Relaxed crystal structures

FeIr5Al6 (Cmmm), relaxed in r2SCAN:
{"group": "Cmmm", "cell": {"a": 4.198, "b": 12.598, "c": 5.936}, "sites": [["Fe", "2a", 0, 0, 0], ["Ir", "2d", 0, 0, 0.5], ["Ir", "4i", 0, 0.3335, 0], ["Ir", "4j", 0, 0.3322, 0.5], ["Al", "4l", 0, 0.5, 0.2411], ["Al", "8n", 0, 0.1626, 0.2447]]}

MgIrZn2 (Cmcm), relaxed in r2SCAN:
{"group": "Cmcm", "cell": {"a": 4.007, "b": 9.047, "c": 7.212}, "sites": [["Mg", "4c", 0, 0.0586, 0.25], ["Ir", "4c", 0, 0.7622, 0.25], ["Zn", "8f", 0, 0.3584, 0.0631]]}
